Relaxed point defects in WMo2Te6 (Cmcm)

Each is one defect in a periodic cell, named by the atoms that it adds and removes. Nearby atoms may have rearranged, and its site needn't be the most stable one. Unless it was free, the lattice is the bulk crystal's, which may come from another functional.

One W vacancy (Mo12Te36W5, charge -4, atomic moments summing to 1.6 μB), relaxed in r2SCAN+rVV10:
53
Lattice="5.3135 -9.2031 0 5.3135 9.2031 0 0 0 14.1809" pbc="T T T"
Te 3.573 -2.041 1.612
Te 7.024 -2.068 1.688
Te 5.262 0.968 1.698
Te 3.594 4.122 1.717
Te 8.798 1.026 1.765
Te 1.775 1.092 1.809
Te 7.135 4.061 1.811
Te 5.315 7.256 1.839
Te 5.338 -5.246 1.905
Mo 7.186 -4.028 3.54
Mo 3.576 -3.906 3.539
W 5.252 -1.08 3.539
Mo 1.991 -1.035 3.536
Mo 8.668 -1.023 3.538
Mo 6.95 1.924 3.545
Mo 3.643 2.107 3.535
W 5.322 5.118 3.539
Te 5.341 -5.235 5.187
Te 1.76 1.093 5.246
Te 5.315 7.256 5.238
Te 8.781 1.02 5.339
Te 7.135 4.062 5.268
Te 7.026 -2.067 5.391
Te 5.254 0.968 5.38
Te 3.595 4.119 5.361
Te 3.572 -2.037 5.466
Te 3.55 -4.099 8.825
Te 7.081 -4.101 8.82
Te 1.77 -1.018 8.819
Te 8.86 -1.02 8.812
Te 3.544 2.047 8.821
Te 7.084 2.042 8.813
Te 5.31 -7.165 8.859
Te 5.314 -1.019 8.871
Te 5.319 5.122 8.858
W 5.313 -5.095 10.638
Mo 3.51 -2.07 10.643
Mo 7.119 -2.069 10.635
Mo 1.798 1 10.639
Mo 8.815 0.995 10.642
W 5.316 1.056 10.64
Mo 3.523 4.076 10.641
Mo 7.109 4.069 10.64
W 5.312 7.19 10.64
Te 5.312 -7.163 12.419
Te 5.321 -1.02 12.406
Te 5.322 5.122 12.421
Te 3.555 -4.103 12.46
Te 7.082 -4.097 12.454
Te 1.771 -1.017 12.465
Te 8.858 -1.023 12.465
Te 3.543 2.043 12.459
Te 7.084 2.046 12.468

One W vacancy (Mo12Te36W5, charge -2, atomic moments summing to 1.8 μB), loosely relaxed in r2SCAN+rVV10:
53
Lattice="5.3135 -9.2031 0 5.3135 9.2031 0 0 0 14.1809" pbc="T T T"
Te 3.593 -2.075 1.652
Te 7.037 -2.06 1.67
Te 5.326 0.957 1.7
Te 7.082 4.096 1.746
Te 1.832 1.067 1.837
Te 8.774 1.059 1.764
Te 3.561 4.091 1.76
Te 5.311 7.255 1.847
Te 5.329 -5.334 1.983
Mo 3.485 -4.011 3.546
Mo 7.149 -3.994 3.543
W 5.308 -1.086 3.544
Mo 1.979 -1.041 3.545
Mo 8.663 -0.997 3.545
Mo 3.701 2.02 3.548
Mo 6.971 2.055 3.541
W 5.33 5.103 3.545
Te 5.327 -5.335 5.104
Te 5.31 7.255 5.243
Te 1.844 1.064 5.269
Te 8.785 1.061 5.314
Te 3.56 4.094 5.33
Te 7.082 4.093 5.343
Te 3.595 -2.071 5.437
Te 7.038 -2.062 5.417
Te 5.336 0.957 5.389
Te 5.309 -7.151 8.841
Te 3.541 -4.089 8.836
Te 7.08 -4.089 8.829
Te 1.767 -1.012 8.824
Te 8.854 -1.01 8.825
Te 3.543 2.055 8.83
Te 7.083 2.054 8.825
Te 5.309 5.133 8.842
Te 5.309 -1.013 8.856
W 5.312 -5.109 10.634
Mo 7.094 -2.052 10.634
Mo 3.52 -2.048 10.637
Mo 1.774 1.017 10.632
W 5.314 1.044 10.634
Mo 8.835 1.022 10.636
Mo 3.533 4.094 10.636
Mo 7.079 4.088 10.634
W 5.31 7.179 10.635
Te 5.312 -7.152 12.427
Te 3.543 -4.091 12.435
Te 7.081 -4.088 12.44
Te 1.767 -1.01 12.446
Te 5.313 -1.011 12.414
Te 8.855 -1.011 12.442
Te 3.541 2.052 12.438
Te 7.081 2.057 12.445
Te 5.31 5.133 12.429

One W vacancy (Mo12Te36W5, charge -3, atomic moments summing to 0.9 μB), loosely relaxed in r2SCAN+rVV10:
53
Lattice="5.3135 -9.2031 0 5.3135 9.2031 0 0 0 14.1809" pbc="T T T"
Te 3.585 -2.057 1.603
Te 7.025 -2.073 1.677
Te 5.27 0.949 1.7
Te 3.605 4.113 1.72
Te 8.776 1.033 1.774
Te 1.796 1.092 1.845
Te 7.121 4.06 1.796
Te 5.317 7.259 1.852
Te 5.344 -5.319 1.995
Mo 7.208 -4.016 3.54
Mo 3.533 -3.914 3.543
W 5.262 -1.106 3.544
Mo 2.009 -1.045 3.539
Mo 8.653 -1.024 3.545
Mo 6.946 1.946 3.547
Mo 3.664 2.099 3.543
W 5.333 5.11 3.543
Te 5.338 -5.318 5.084
Te 1.782 1.1 5.227
Te 5.319 7.26 5.233
Te 8.762 1.023 5.337
Te 7.12 4.061 5.292
Te 7.024 -2.079 5.409
Te 5.266 0.948 5.39
Te 3.603 4.113 5.365
Te 3.582 -2.05 5.481
Te 5.307 -7.153 8.842
Te 3.543 -4.091 8.836
Te 7.085 -4.094 8.83
Te 1.769 -1.01 8.826
Te 8.857 -1.012 8.821
Te 3.543 2.058 8.829
Te 7.082 2.053 8.818
Te 5.317 5.133 8.835
Te 5.312 -1.01 8.857
W 5.313 -5.11 10.636
Mo 7.099 -2.052 10.633
Mo 3.523 -2.049 10.639
Mo 1.775 1.02 10.635
W 5.316 1.049 10.636
Mo 8.831 1.019 10.638
Mo 3.544 4.097 10.638
Mo 7.081 4.087 10.635
W 5.312 7.177 10.636
Te 5.309 -7.153 12.431
Te 3.546 -4.094 12.439
Te 7.086 -4.09 12.44
Te 1.769 -1.01 12.449
Te 5.319 -1.01 12.415
Te 8.856 -1.013 12.448
Te 3.543 2.055 12.441
Te 5.319 5.133 12.437
Te 7.081 2.056 12.454

One W vacancy (Mo12Te36W5, charge -1, atomic moments summing to 0.9 μB), loosely relaxed in r2SCAN+rVV10:
53
Lattice="5.3135 -9.2031 0 5.3135 9.2031 0 0 0 14.1809" pbc="T T T"
Te 3.583 -2.096 1.704
Te 7.038 -2.098 1.717
Te 5.304 0.961 1.667
Te 3.595 4.124 1.72
Te 7.072 4.109 1.742
Te 1.89 1.094 1.808
Te 8.719 1.067 1.771
Te 5.31 7.291 1.833
Te 5.338 -5.439 1.937
Mo 3.515 -4.097 3.548
Mo 7.167 -4.111 3.543
W 5.304 -1.069 3.545
Mo 1.948 -0.978 3.543
Mo 8.681 -0.964 3.546
Mo 3.742 2.121 3.546
Mo 6.902 2.086 3.544
W 5.326 5.144 3.545
Te 5.337 -5.439 5.154
Te 1.892 1.094 5.281
Te 8.722 1.065 5.318
Te 5.311 7.292 5.257
Te 3.583 -2.09 5.387
Te 7.039 -2.101 5.372
Te 5.308 0.962 5.423
Te 3.593 4.125 5.369
Te 7.07 4.107 5.35
Te 5.309 -7.155 8.844
Te 3.544 -4.089 8.836
Te 7.08 -4.09 8.831
Te 1.771 -1.011 8.825
Te 8.853 -1.012 8.827
Te 3.543 2.057 8.835
Te 7.08 2.057 8.831
Te 5.313 5.136 8.845
Te 5.311 -1.015 8.855
W 5.312 -5.112 10.635
Mo 7.093 -2.052 10.634
Mo 3.523 -2.05 10.635
Mo 1.775 1.018 10.633
W 5.311 1.04 10.634
Mo 8.836 1.02 10.635
Mo 3.534 4.096 10.635
Mo 7.083 4.092 10.634
W 5.311 7.183 10.634
Te 5.311 -7.155 12.425
Te 3.546 -4.09 12.434
Te 7.081 -4.088 12.437
Te 1.771 -1.01 12.444
Te 5.313 -1.015 12.414
Te 8.854 -1.012 12.441
Te 3.542 2.056 12.433
Te 7.08 2.057 12.437
Te 5.313 5.137 12.424

One Mo vacancy (Mo11Te36W6, charge -4, atomic moments summing to 1.6 μB), relaxed in r2SCAN+rVV10:
53
Lattice="5.3135 -9.2031 0 5.3135 9.2031 0 0 0 14.1809" pbc="T T T"
Te 5.27 7.153 1.633
Te 5.292 -5.113 1.737
Te 7.13 -2.062 1.652
Te 8.894 0.964 1.686
Te 3.544 -1.947 1.844
Te 1.746 1.047 1.804
Te 5.366 1.037 1.79
Te 7.069 4.074 1.793
Te 3.55 3.979 1.916
W 5.213 -7.144 3.543
Mo 3.554 -4.089 3.541
Mo 7.012 -3.991 3.538
Mo 1.556 -1.054 3.543
W 5.516 -1.05 3.543
Mo 8.876 -1.087 3.541
Mo 7.251 1.953 3.538
W 5.332 5.279 3.543
Te 3.545 -1.95 5.245
Te 3.548 3.97 5.165
Te 5.294 -5.112 5.34
Te 1.737 1.049 5.295
Te 5.358 1.041 5.277
Te 7.07 4.072 5.293
Te 7.133 -2.069 5.429
Te 8.889 0.963 5.394
Te 5.268 7.148 5.453
Te 5.311 -7.151 8.815
Te 3.541 -4.084 8.846
Te 7.085 -4.092 8.821
Te 1.772 -1.013 8.809
Te 5.311 -1.01 8.816
Te 3.542 2.039 8.85
Te 7.085 2.051 8.809
Te 5.306 5.111 8.82
Te 8.851 -1.017 8.862
W 5.328 -5.122 10.633
Mo 7.051 -2.058 10.637
Mo 3.537 -2.022 10.632
Mo 1.735 1.006 10.635
W 5.345 1.011 10.632
Mo 8.849 1.059 10.634
Mo 3.534 4.106 10.632
Mo 7.069 4.073 10.634
W 5.339 7.149 10.628
Te 3.543 -4.083 12.421
Te 8.859 -1.018 12.406
Te 3.543 2.04 12.416
Te 5.308 5.113 12.439
Te 5.31 -7.147 12.455
Te 7.089 -4.095 12.45
Te 1.771 -1.017 12.453
Te 5.309 -1.009 12.454
Te 7.084 2.048 12.459

One Mo vacancy (Mo11Te36W6, charge -2, atomic moments summing to 1.8 μB), relaxed in r2SCAN+rVV10:
53
Lattice="5.3135 -9.2031 0 5.3135 9.2031 0 0 0 14.1809" pbc="T T T"
Te 7.127 -2.069 1.633
Te 8.859 0.954 1.686
Te 5.255 7.133 1.668
Te 5.311 -5.121 1.755
Te 3.549 -1.945 1.844
Te 1.688 1.055 1.784
Te 5.374 1.062 1.831
Te 7.106 4.088 1.751
Te 3.55 3.893 1.988
W 5.176 -7.168 3.541
Mo 3.552 -4.098 3.542
Mo 7.021 -3.976 3.544
Mo 8.827 -1.084 3.543
Mo 1.572 -1.035 3.542
W 5.528 -1.043 3.541
Mo 7.25 2.023 3.544
W 5.396 5.198 3.54
Te 3.547 3.893 5.094
Te 3.548 -1.945 5.24
Te 5.31 -5.122 5.33
Te 1.693 1.052 5.298
Te 5.38 1.061 5.258
Te 7.104 4.09 5.332
Te 8.863 0.955 5.4
Te 5.256 7.131 5.415
Te 7.127 -2.064 5.452
Te 5.314 -7.146 8.833
Te 3.544 -4.074 8.832
Te 7.085 -4.089 8.829
Te 1.771 -1.008 8.817
Te 5.312 -1.009 8.834
Te 8.856 -1.015 8.849
Te 3.542 2.05 8.832
Te 7.084 2.057 8.824
Te 5.313 5.117 8.84
W 5.311 -5.104 10.632
Mo 7.075 -2.052 10.634
Mo 3.531 -2.032 10.632
Mo 1.765 1.018 10.634
W 5.317 1.03 10.631
Mo 8.848 1.039 10.632
Mo 3.534 4.087 10.632
Mo 7.091 4.091 10.633
W 5.327 7.165 10.631
Te 5.313 -7.143 12.432
Te 3.545 -4.074 12.434
Te 7.087 -4.09 12.437
Te 1.772 -1.01 12.446
Te 5.312 -1.007 12.433
Te 8.86 -1.014 12.417
Te 3.544 2.049 12.433
Te 7.084 2.054 12.44
Te 5.315 5.119 12.424

One Mo vacancy (Mo11Te36W6, charge -3, atomic moments summing to 0.9 μB), loosely relaxed in r2SCAN+rVV10:
53
Lattice="5.3135 -9.2031 0 5.3135 9.2031 0 0 0 14.1809" pbc="T T T"
Te 7.13 -2.059 1.599
Te 5.251 7.135 1.644
Te 8.848 0.952 1.688
Te 7.131 4.1 1.737
Te 5.324 -5.143 1.774
Te 1.714 1.036 1.801
Te 5.365 1.064 1.817
Te 3.547 -1.938 1.852
Te 3.567 3.902 2.021
W 5.185 -7.22 3.548
Mo 3.559 -4.094 3.539
Mo 7.026 -3.922 3.54
Mo 1.545 -1.053 3.544
W 5.551 -1.056 3.534
Mo 8.821 -1.106 3.539
Mo 7.23 2.05 3.533
W 5.428 5.232 3.536
Te 3.557 3.903 5.064
Te 3.551 -1.939 5.229
Te 5.328 1.081 5.212
Te 5.322 -5.137 5.31
Te 1.689 1.021 5.321
Te 7.127 4.097 5.336
Te 8.83 0.95 5.391
Te 5.245 7.124 5.436
Te 7.125 -2.053 5.475
Te 5.312 -7.147 8.83
Te 3.546 -4.075 8.83
Te 7.083 -4.09 8.828
Te 1.771 -1.009 8.814
Te 5.31 -1.007 8.837
Te 3.54 2.046 8.835
Te 7.083 2.059 8.823
Te 5.314 5.113 8.843
Te 8.855 -1.012 8.853
W 5.312 -5.104 10.635
Mo 7.072 -2.056 10.638
Mo 3.528 -2.033 10.635
Mo 1.759 1.014 10.636
W 5.32 1.031 10.635
Mo 8.846 1.047 10.636
Mo 3.528 4.087 10.634
Mo 7.096 4.09 10.638
W 5.331 7.165 10.631
Te 5.312 -7.143 12.441
Te 3.548 -4.074 12.443
Te 7.086 -4.093 12.445
Te 5.309 -1.008 12.437
Te 8.861 -1.013 12.416
Te 3.541 2.048 12.435
Te 7.083 2.056 12.45
Te 5.313 5.117 12.425
Te 1.77 -1.01 12.453

One Mo vacancy (Mo11Te36W6, charge -1, atomic moments summing to 0.9 μB), loosely relaxed in r2SCAN+rVV10:
53
Lattice="5.3135 -9.2031 0 5.3135 9.2031 0 0 0 14.1809" pbc="T T T"
Te 8.84 0.958 1.615
Te 7.123 -2.067 1.678
Te 7.124 4.109 1.726
Te 5.255 7.105 1.71
Te 5.317 -5.111 1.76
Te 3.547 -1.923 1.831
Te 1.622 1.056 1.791
Te 5.441 1.081 1.809
Te 3.558 3.793 1.944
W 5.065 -7.15 3.543
Mo 3.549 -4.078 3.542
Mo 7.077 -4.032 3.544
Mo 1.59 -1.01 3.543
W 5.494 -0.997 3.541
Mo 8.838 -1.042 3.543
Mo 7.329 2.096 3.541
W 5.385 5.107 3.54
Te 3.559 3.795 5.143
Te 5.316 -5.112 5.326
Te 3.548 -1.923 5.255
Te 1.622 1.056 5.294
Te 5.442 1.082 5.271
Te 7.124 -2.064 5.406
Te 7.123 4.11 5.355
Te 5.256 7.102 5.376
Te 8.84 0.958 5.47
Te 5.31 -7.142 8.84
Te 3.546 -4.069 8.835
Te 7.087 -4.087 8.83
Te 1.769 -1.01 8.82
Te 5.314 -1.007 8.834
Te 8.856 -1.017 8.85
Te 3.54 2.047 8.833
Te 7.083 2.06 8.832
Te 5.311 5.116 8.84
W 5.313 -5.099 10.633
Mo 7.076 -2.052 10.633
Mo 3.532 -2.028 10.632
Mo 1.764 1.018 10.633
W 5.315 1.031 10.632
Mo 8.845 1.035 10.633
Mo 3.532 4.085 10.633
Mo 7.09 4.095 10.633
W 5.324 7.163 10.631
Te 5.311 -7.141 12.425
Te 3.547 -4.069 12.429
Te 7.089 -4.088 12.438
Te 1.769 -1.011 12.443
Te 5.314 -1.007 12.431
Te 8.859 -1.018 12.417
Te 3.542 2.046 12.431
Te 7.083 2.059 12.434
Te 5.313 5.118 12.423

One interstitial Te atom (Mo12Te37W6, charge -2), relaxed in r2SCAN+rVV10:
55
Lattice="5.3135 -9.2031 0 5.3135 9.2031 0 0 0 14.1809" pbc="T T T"
Te 5.301 -5.104 1.934
Te 3.556 -2.083 1.925
Te 7.038 -2.08 1.92
Te 1.786 1.028 1.871
Te 8.825 1.024 1.873
Te 5.299 7.137 1.889
Te 5.302 0.895 2.016
Te 3.441 4.129 1.994
Te 7.166 4.135 1.992
W 5.313 -7.176 3.675
Mo 1.781 -1.01 3.673
Mo 8.821 -1.019 3.671
Mo 3.521 2.033 3.727
Mo 7.092 2.039 3.722
W 5.305 5.123 3.72
Mo 3.599 -4.064 3.808
Mo 7.016 -4.068 3.798
W 5.299 -1.112 3.798
Te 5.309 -5.172 5.546
Te 1.747 1.007 5.484
Te 5.306 1.002 5.507
Te 8.859 1.006 5.474
Te 3.53 4.084 5.51
Te 7.074 4.086 5.511
Te 5.298 7.185 5.453
Te 3.497 -2.038 5.556
Te 7.099 -2.042 5.553
Te 5.315 -7.102 8.628
Te 1.813 -1.029 8.616
Te 8.836 -1.027 8.616
Te 3.56 -4.077 8.682
Te 7.077 -4.075 8.698
Te 5.323 -1.049 8.717
Te 3.548 2.049 8.662
Te 7.092 2.05 8.663
Te 5.316 5.133 8.665
Mo 1.711 0.997 10.365
Mo 8.92 0.997 10.374
Mo 7.103 4.104 10.443
W 5.323 7.247 10.373
W 5.307 -5.096 10.495
Mo 3.529 -2.061 10.497
Mo 7.114 -2.049 10.5
W 5.316 1.011 10.451
Mo 3.531 4.095 10.451
Te 5.322 -7.168 12.236
Te 1.755 -0.986 12.245
Te 3.457 2 12.181
Te 7.181 2.007 12.175
Te 5.322 5.24 12.156
Te 3.522 -4.096 12.304
Te 7.11 -4.093 12.297
Te 5.323 -1.003 12.282
Te 8.897 -0.989 12.252
Te 5.312 3.068 14.177

One interstitial Te atom (Mo12Te37W6, charge -1, atomic moments summing to 0.8 μB), relaxed in r2SCAN+rVV10:
55
Lattice="5.3135 -9.2031 0 5.3135 9.2031 0 0 0 14.1809" pbc="T T T"
Te 5.268 -5.129 1.935
Te 3.521 -2.108 1.929
Te 7.015 -2.105 1.944
Te 1.746 0.997 1.9
Te 8.8 0.991 1.892
Te 5.267 7.116 1.912
Te 5.254 0.842 2.044
Te 3.381 4.095 2.015
Te 7.083 4.079 2.008
W 5.273 -7.189 3.691
Mo 1.758 -1.048 3.693
Mo 8.8 -1.041 3.695
Mo 3.491 2.007 3.743
Mo 7.05 1.984 3.728
W 5.242 5.094 3.728
Mo 3.548 -4.101 3.782
Mo 6.978 -4.097 3.808
W 5.262 -1.152 3.811
Te 1.716 0.985 5.487
Te 5.273 0.961 5.518
Te 8.831 0.988 5.487
Te 3.487 4.058 5.523
Te 7.029 4.052 5.493
Te 5.275 7.153 5.469
Te 5.257 -5.182 5.55
Te 3.465 -2.088 5.563
Te 7.074 -2.068 5.561
Te 5.366 -7.09 8.622
Te 1.843 -0.98 8.608
Te 8.861 -1 8.61
Te 7.135 2.076 8.648
Te 3.592 -4.054 8.684
Te 7.105 -4.056 8.685
Te 5.346 -1.019 8.701
Te 3.594 2.083 8.677
Te 5.35 5.174 8.654
Mo 1.761 1.033 10.389
W 5.381 1.041 10.443
Mo 8.957 1.029 10.363
Mo 7.131 4.128 10.429
Mo 3.572 4.151 10.443
W 5.36 7.286 10.361
W 5.35 -5.082 10.48
Mo 3.551 -2.021 10.478
Mo 7.136 -2.027 10.476
Te 5.368 5.292 12.129
Te 5.354 -7.143 12.236
Te 1.788 -0.961 12.242
Te 8.922 -0.964 12.228
Te 7.241 2.04 12.157
Te 3.54 2.056 12.163
Te 3.563 -4.066 12.271
Te 7.135 -4.059 12.28
Te 5.354 -0.982 12.26
Te 5.312 3.067 14.177

One interstitial W atom (Mo12Te36W7, charge +4), relaxed in r2SCAN+rVV10:
55
Lattice="5.3135 -9.2031 0 5.3135 9.2031 0 0 0 14.1809" pbc="T T T"
W 7.084 -6.113 0.029
Te 3.543 -2.032 1.732
Te 5.322 1 1.75
Te 8.834 1.002 1.745
Te 7.085 4.077 1.714
Te 5.307 7.168 1.74
Te 5.279 -5.196 1.806
Te 7.078 -2.042 1.75
Te 1.733 1.063 1.814
Te 3.57 4.05 1.788
Mo 3.516 -4.062 3.524
Mo 7.091 -4.067 3.538
Mo 1.78 -1.031 3.534
Mo 7.087 2.051 3.549
W 5.345 5.129 3.527
W 5.236 -7.211 3.621
W 5.301 -1.038 3.559
Mo 8.852 -1.025 3.556
Mo 3.592 2.015 3.584
Te 5.293 -5.108 5.337
Te 3.562 4.098 5.337
Te 7.086 4.098 5.342
Te 5.323 7.148 5.34
Te 3.524 -2.058 5.355
Te 7.076 -2.072 5.36
Te 1.768 1.003 5.366
Te 5.33 0.995 5.378
Te 8.805 0.985 5.405
Te 5.296 -7.163 8.845
Te 3.524 -4.067 8.783
Te 7.09 -4.072 8.805
Te 1.776 -1.005 8.807
Te 5.336 -1.006 8.83
Te 8.847 -1.012 8.837
Te 3.568 2.037 8.823
Te 7.088 2.03 8.842
Te 5.364 5.148 8.782
W 5.26 -5.069 10.579
Mo 3.545 -2.039 10.613
Mo 7.085 -2.045 10.643
Mo 1.783 0.997 10.624
W 5.327 1.005 10.649
Mo 3.61 4.125 10.563
Mo 7.093 4.081 10.627
W 5.316 7.164 10.619
Mo 8.831 1 10.662
Te 5.319 -7.103 12.384
Te 3.54 -4.072 12.43
Te 7.116 -4.144 12.365
Te 1.778 -1.021 12.423
Te 5.31 -1.034 12.432
Te 8.865 -1.041 12.442
Te 3.55 2.122 12.387
Te 5.336 5.129 12.425
Te 7.081 2.055 12.462

One interstitial W atom (Mo12Te36W7, charge +2), relaxed in r2SCAN+rVV10:
55
Lattice="5.3135 -9.2031 0 5.3135 9.2031 0 0 0 14.1809" pbc="T T T"
Te 5.318 -5.024 1.535
Te 3.649 -2.103 1.578
Te 6.969 -2.116 1.591
Te 1.823 1.049 1.722
Te 5.307 0.997 1.696
Te 8.8 1.039 1.723
Te 3.52 4.091 1.72
Te 5.308 7.111 1.738
Te 7.104 4.099 1.754
W 5.322 -9.18 3.522
W 5.318 -6.71 3.521
Mo 3.653 -4.058 3.522
Mo 7.014 -4.092 3.524
Mo 2.153 -1.219 3.522
Mo 8.489 -1.227 3.524
W 5.307 -1.05 3.524
Mo 7.03 2.044 3.523
Mo 3.595 2.065 3.524
W 5.295 5.069 3.523
Te 8.803 1.04 5.319
Te 1.82 1.05 5.325
Te 3.524 4.093 5.327
Te 7.106 4.098 5.292
Te 5.308 7.112 5.307
Te 5.309 0.998 5.351
Te 5.32 -5.027 5.51
Te 3.649 -2.103 5.471
Te 6.97 -2.117 5.458
Te 5.315 -7.152 8.839
Te 3.541 -4.085 8.839
Te 7.093 -4.084 8.835
Te 1.772 -1.015 8.825
Te 5.317 -1.007 8.844
Te 8.862 -1.014 8.829
Te 3.548 2.053 8.825
Te 7.088 2.055 8.821
Te 5.318 5.122 8.83
W 5.316 -5.109 10.623
Mo 3.534 -2.042 10.623
Mo 7.093 -2.045 10.623
Mo 1.779 1.02 10.621
W 5.319 1.04 10.623
Mo 8.844 1.023 10.625
Mo 3.545 4.089 10.622
Mo 7.081 4.084 10.623
W 5.316 7.163 10.623
Te 5.318 -7.152 12.408
Te 3.542 -4.085 12.408
Te 7.094 -4.086 12.409
Te 1.773 -1.014 12.419
Te 5.318 -1.007 12.402
Te 8.863 -1.016 12.418
Te 3.547 2.053 12.418
Te 7.087 2.055 12.427
Te 5.317 5.121 12.416

One interstitial W atom (Mo12Te36W7, charge +3, atomic moments summing to 2.8 μB), relaxed in r2SCAN+rVV10:
55
Lattice="5.3135 -9.2031 0 5.3135 9.2031 0 0 0 14.1809" pbc="T T T"
Te 5.327 -5.13 1.845
Te 3.542 -2.05 1.762
Te 7.082 -2.047 1.78
Te 1.764 1.038 1.845
Te 5.316 1.011 1.783
Te 8.85 1.013 1.773
Te 3.528 4.08 1.828
Te 7.08 4.077 1.75
Te 5.308 7.151 1.767
W 5.276 -7.18 3.62
Mo 3.516 -4.08 3.557
Mo 7.097 -4.061 3.612
Mo 1.776 -1.045 3.559
W 5.307 -1.033 3.576
Mo 8.858 -1.021 3.573
Mo 3.57 2.043 3.61
Mo 7.093 2.05 3.57
W 5.335 5.115 3.562
Te 5.293 -5.109 5.379
Te 3.53 -2.06 5.37
Te 7.081 -2.031 5.392
Te 1.768 0.998 5.381
Te 5.329 1.003 5.383
Te 8.831 1.003 5.396
Te 3.563 4.098 5.392
Te 7.083 4.093 5.367
Te 5.32 7.143 5.361
Te 5.296 -7.166 8.794
Te 3.523 -4.073 8.782
Te 7.088 -4.066 8.793
Te 1.773 -1.038 8.783
Te 5.329 -1.008 8.814
Te 8.852 -1.011 8.81
Te 3.569 2.037 8.789
Te 7.088 2.042 8.807
Te 5.334 5.132 8.796
W 5.279 -5.096 10.554
Mo 3.542 -2.043 10.602
Mo 7.092 -2.026 10.618
Mo 1.778 0.99 10.564
W 5.339 1.021 10.613
Mo 8.828 1.012 10.621
Mo 3.569 4.097 10.567
Mo 7.089 4.081 10.606
W 5.309 7.167 10.604
Te 5.332 -7.143 12.331
Te 7.082 -4.108 12.333
Te 3.534 2.053 12.344
Te 3.544 -4.082 12.399
Te 1.775 -1.02 12.399
Te 5.316 -1.015 12.406
Te 8.862 -1.021 12.418
Te 7.084 2.058 12.43
Te 5.323 5.124 12.395
W 7.079 -6.137 14.178

One interstitial W atom (Mo12Te36W7, charge +1, atomic moments summing to 0.9 μB), relaxed in r2SCAN+rVV10:
55
Lattice="5.3135 -9.2031 0 5.3135 9.2031 0 0 0 14.1809" pbc="T T T"
Te 5.318 -5.002 1.545
Te 3.637 -2.11 1.572
Te 6.985 -2.112 1.588
Te 5.306 0.965 1.719
Te 8.807 1.048 1.732
Te 1.817 1.062 1.729
Te 3.518 4.088 1.727
Te 7.099 4.09 1.749
Te 5.308 7.11 1.759
W 5.326 -9.161 3.524
W 5.316 -6.691 3.523
Mo 7.012 -4.054 3.525
Mo 3.638 -4.035 3.522
Mo 2.159 -1.205 3.523
Mo 8.491 -1.208 3.527
W 5.309 -1.127 3.526
Mo 7.025 2.037 3.524
Mo 3.598 2.06 3.526
W 5.297 5.055 3.524
Te 5.308 0.965 5.332
Te 1.815 1.061 5.32
Te 8.808 1.05 5.316
Te 3.52 4.09 5.324
Te 7.103 4.09 5.298
Te 5.312 7.109 5.29
Te 5.316 -5.001 5.5
Te 3.636 -2.11 5.476
Te 6.984 -2.113 5.466
Te 5.316 -7.151 8.836
Te 3.541 -4.086 8.837
Te 7.094 -4.087 8.833
Te 1.773 -1.015 8.823
Te 5.317 -1.008 8.843
Te 8.863 -1.015 8.826
Te 3.55 2.052 8.822
Te 7.088 2.053 8.818
Te 5.319 5.122 8.826
W 5.317 -5.108 10.622
Mo 3.534 -2.043 10.622
Mo 7.094 -2.046 10.621
Mo 1.78 1.021 10.62
W 5.319 1.038 10.621
Mo 8.845 1.023 10.623
Mo 3.547 4.088 10.621
Mo 7.081 4.083 10.621
W 5.316 7.162 10.622
Te 5.318 -7.152 12.408
Te 3.542 -4.087 12.407
Te 7.096 -4.087 12.408
Te 1.772 -1.014 12.418
Te 5.319 -1.009 12.401
Te 8.863 -1.016 12.417
Te 3.549 2.051 12.418
Te 7.087 2.053 12.426
Te 5.318 5.121 12.416

One interstitial Mo atom (Mo13Te36W6, charge +4), relaxed in r2SCAN+rVV10:
55
Lattice="5.3135 -9.2031 0 5.3135 9.2031 0 0 0 14.1809" pbc="T T T"
Mo 5.312 3.072 0.005
Te 5.314 -5.12 1.721
Te 3.535 -2.026 1.733
Te 7.085 -2.027 1.751
Te 1.755 1.011 1.753
Te 8.86 1.013 1.758
Te 5.298 1.056 1.826
Te 3.544 4.054 1.811
Te 7.074 4.076 1.815
Te 5.308 7.164 1.765
Mo 3.569 -4.059 3.526
Mo 7.07 -4.075 3.532
W 5.306 -1.036 3.55
W 5.312 -7.142 3.551
Mo 1.78 -1.023 3.567
Mo 8.851 -1.02 3.573
Mo 3.479 2.02 3.608
Mo 7.13 2.026 3.594
W 5.306 5.17 3.593
Te 5.313 -5.102 5.336
Te 3.546 -2.056 5.36
Te 7.064 -2.056 5.356
Te 1.729 1.004 5.392
Te 5.305 1.005 5.366
Te 8.874 1.017 5.386
Te 3.518 4.103 5.364
Te 7.103 4.108 5.351
Te 5.309 7.168 5.392
Te 5.31 -7.172 8.835
Te 3.581 -4.074 8.778
Te 7.06 -4.085 8.783
Te 1.762 -1.011 8.815
Te 5.314 -1.035 8.783
Te 8.872 -1.011 8.816
Te 3.519 2.026 8.816
Te 7.104 2.032 8.805
Te 5.316 5.129 8.804
W 5.31 -5.131 10.619
Mo 3.53 -2.05 10.604
Mo 7.087 -2.051 10.599
Mo 1.746 0.996 10.646
W 5.315 0.971 10.577
Mo 8.864 1.007 10.64
Mo 3.49 4.107 10.574
Mo 7.144 4.114 10.561
W 5.313 7.169 10.621
Te 5.323 5.07 12.344
Te 3.552 -4.082 12.417
Te 7.077 -4.084 12.415
Te 1.774 -1.043 12.435
Te 5.315 -1.028 12.405
Te 8.851 -1.041 12.421
Te 3.555 2.065 12.362
Te 7.073 2.086 12.362
Te 5.309 -7.151 12.451
